Relaxed structures: BaFeRhAs2

Films of BaFeRhAs2 with (100) faces were cut to different thicknesses. Each has the bulk's composition, and bare surfaces. The in-plane lattice was held at the bulk's, and all atoms relaxed.

The (100) surface of BaFeRhAs2 (I-4m2), 4.0 Å film, spin-polarized, relaxed in r2SCAN:
10
Lattice="4.0067 0 0 0 12.818 0 0 0 14.9864" pbc="T T F"
As 2.003 2.405 5.653
As 2.003 10.388 6.285
Fe 0 3.405 6.43
Rh 0 9.341 6.975
Ba 0 0.097 7.204
Ba 2.003 6.506 7.783
Rh 2.003 2.932 8.011
Fe 2.003 9.814 8.557
As 0 3.979 8.702
As 0 8.814 9.333

The (100) surface of BaFeRhAs2 (I-4m2), 4.0 Å film, spin-polarized, relaxed in PBEsol:
10
Lattice="3.9727 0 0 0 12.5913 0 0 0 14.9864" pbc="T T F"
As 1.986 2.376 5.828
As 1.986 10.274 6.127
Fe 0 3.295 6.645
Rh 0 9.191 6.822
Ba 0 0.047 7.285
Ba 1.986 6.343 7.702
Rh 1.986 2.896 8.164
Fe 1.986 9.59 8.342
As 0 3.978 8.859
As 0 8.672 9.158

The (100) surface of BaFeRhAs2 (I-4m2), 4.0 Å film, spin-polarized, relaxed in r2SCAN+rVV10:
10
Lattice="3.9916 0 0 0 12.7204 0 0 0 14.9864" pbc="T T F"
As 1.996 2.398 5.702
As 1.996 10.314 6.225
Fe 0 3.389 6.491
Rh 0 9.257 6.92
Ba 0 0.082 7.254
Ba 1.996 6.442 7.732
Rh 1.996 2.897 8.066
Fe 1.996 9.749 8.495
As 0 3.954 8.762
As 0 8.758 9.284

The (100) surface of BaFeRhAs2 (I-4m2), 6.0 Å film, spin-polarized, relaxed in r2SCAN:
15
Lattice="4.0067 0 0 0 12.818 0 0 0 16.9728" pbc="T T F"
Ba 2.003 6.599 6.244
As 2.003 10.645 6.425
As 2.003 2.11 6.45
Rh 0 9.412 6.611
Fe 0 3.237 6.785
Rh 2.003 3.506 8.486
As 0 4.904 8.486
As 0 7.976 8.486
Fe 2.003 9.386 8.486
Ba 0 12.766 8.486
Fe 0 3.237 10.187
Rh 0 9.412 10.361
As 2.003 2.11 10.523
As 2.003 10.645 10.548
Ba 2.003 6.599 10.728

The (100) surface of BaFeRhAs2 (I-4m2), 6.0 Å film, spin-polarized, relaxed in PBEsol:
15
Lattice="3.9727 0 0 0 12.5913 0 0 0 16.9728" pbc="T T F"
Ba 1.986 6.439 6.3
As 1.986 2.102 6.403
As 1.986 10.516 6.529
Rh 0 9.263 6.62
Fe 0 3.168 6.795
Rh 1.986 3.374 8.486
As 0 4.756 8.486
As 0 7.88 8.486
Fe 1.986 9.206 8.486
Ba 0 12.539 8.486
Fe 0 3.168 10.178
Rh 0 9.263 10.352
As 1.986 10.516 10.444
As 1.986 2.102 10.57
Ba 1.986 6.439 10.673

The (100) surface of BaFeRhAs2 (I-4m2), 6.0 Å film, spin-polarized, relaxed in r2SCAN+rVV10:
15
Lattice="3.9916 0 0 0 12.7204 0 0 0 16.9728" pbc="T T F"
Ba 1.996 6.54 6.22
As 1.996 10.569 6.438
As 1.996 2.089 6.461
Rh 0 9.326 6.622
Fe 0 3.231 6.788
Rh 1.996 3.502 8.486
As 0 4.904 8.486
As 0 7.881 8.486
Fe 1.996 9.297 8.486
Ba 0 12.67 8.486
Fe 0 3.231 10.184
Rh 0 9.326 10.351
As 1.996 2.089 10.512
As 1.996 10.569 10.535
Ba 1.996 6.54 10.752

The (100) surface of BaFeRhAs2 (I-4m2), 7.9 Å film, spin-polarized, relaxed in r2SCAN:
20
Lattice="4.0067 0 0 0 12.818 0 0 0 18.9591" pbc="T T F"
As 2.003 2.443 5.954
Ba 2.003 6.662 6.547
As 2.003 10.315 6.532
Fe 0 3.441 6.554
Rh 0 9.201 7.072
Ba 0 0.042 7.54
Rh 2.003 3.406 8.243
As 0 4.783 8.516
Fe 2.003 9.397 8.838
As 0 7.991 9.121
As 2.003 1.582 9.838
Fe 0 2.988 10.121
As 2.003 11.192 10.443
Rh 0 9.815 10.716
Ba 2.003 6.451 11.419
Rh 2.003 2.792 11.888
Ba 0 0.253 12.412
As 0 3.906 12.427
Fe 2.003 9.85 12.405
As 0 8.852 13.005

The (100) surface of BaFeRhAs2 (I-4m2), 7.9 Å film, spin-polarized, relaxed in PBEsol (doubtful):
20
Lattice="3.9727 0 0 0 12.5913 0 0 0 18.9591" pbc="T T F"
As 1.986 2.519 6.039
Ba 1.986 6.462 6.514
As 1.986 10.147 6.564
Fe 0 3.48 6.676
Rh 0 8.968 6.955
Ba 0 0.019 7.647
Rh 1.986 3.334 8.329
As 0 4.649 8.719
Fe 1.986 9.196 8.75
As 0 7.888 9.031
As 1.986 1.592 9.929
Fe 0 2.9 10.209
As 1.986 10.945 10.24
Rh 0 9.63 10.63
Ba 1.986 6.314 11.312
Rh 1.986 2.672 12.004
Fe 1.986 9.775 12.283
Ba 0 0.166 12.445
As 0 3.851 12.396
As 0 8.815 12.92

The (100) surface of BaFeRhAs2 (I-4m2), 7.9 Å film, spin-polarized, relaxed in r2SCAN+rVV10:
20
Lattice="3.9916 0 0 0 12.7204 0 0 0 18.9591" pbc="T T F"
As 1.996 2.447 6.009
Ba 1.996 6.576 6.523
As 1.996 10.235 6.499
Fe 0 3.44 6.624
Rh 0 9.113 7.043
Ba 0 0.024 7.578
Rh 1.996 3.397 8.306
As 0 4.78 8.586
Fe 1.996 9.321 8.802
As 0 7.909 9.092
As 1.996 1.548 9.867
Fe 0 2.961 10.157
As 1.996 11.14 10.373
Rh 0 9.757 10.653
Ba 1.996 6.385 11.381
Rh 1.996 2.752 11.916
Fe 1.996 9.8 12.335
Ba 0 0.216 12.437
As 0 3.875 12.461
As 0 8.807 12.95
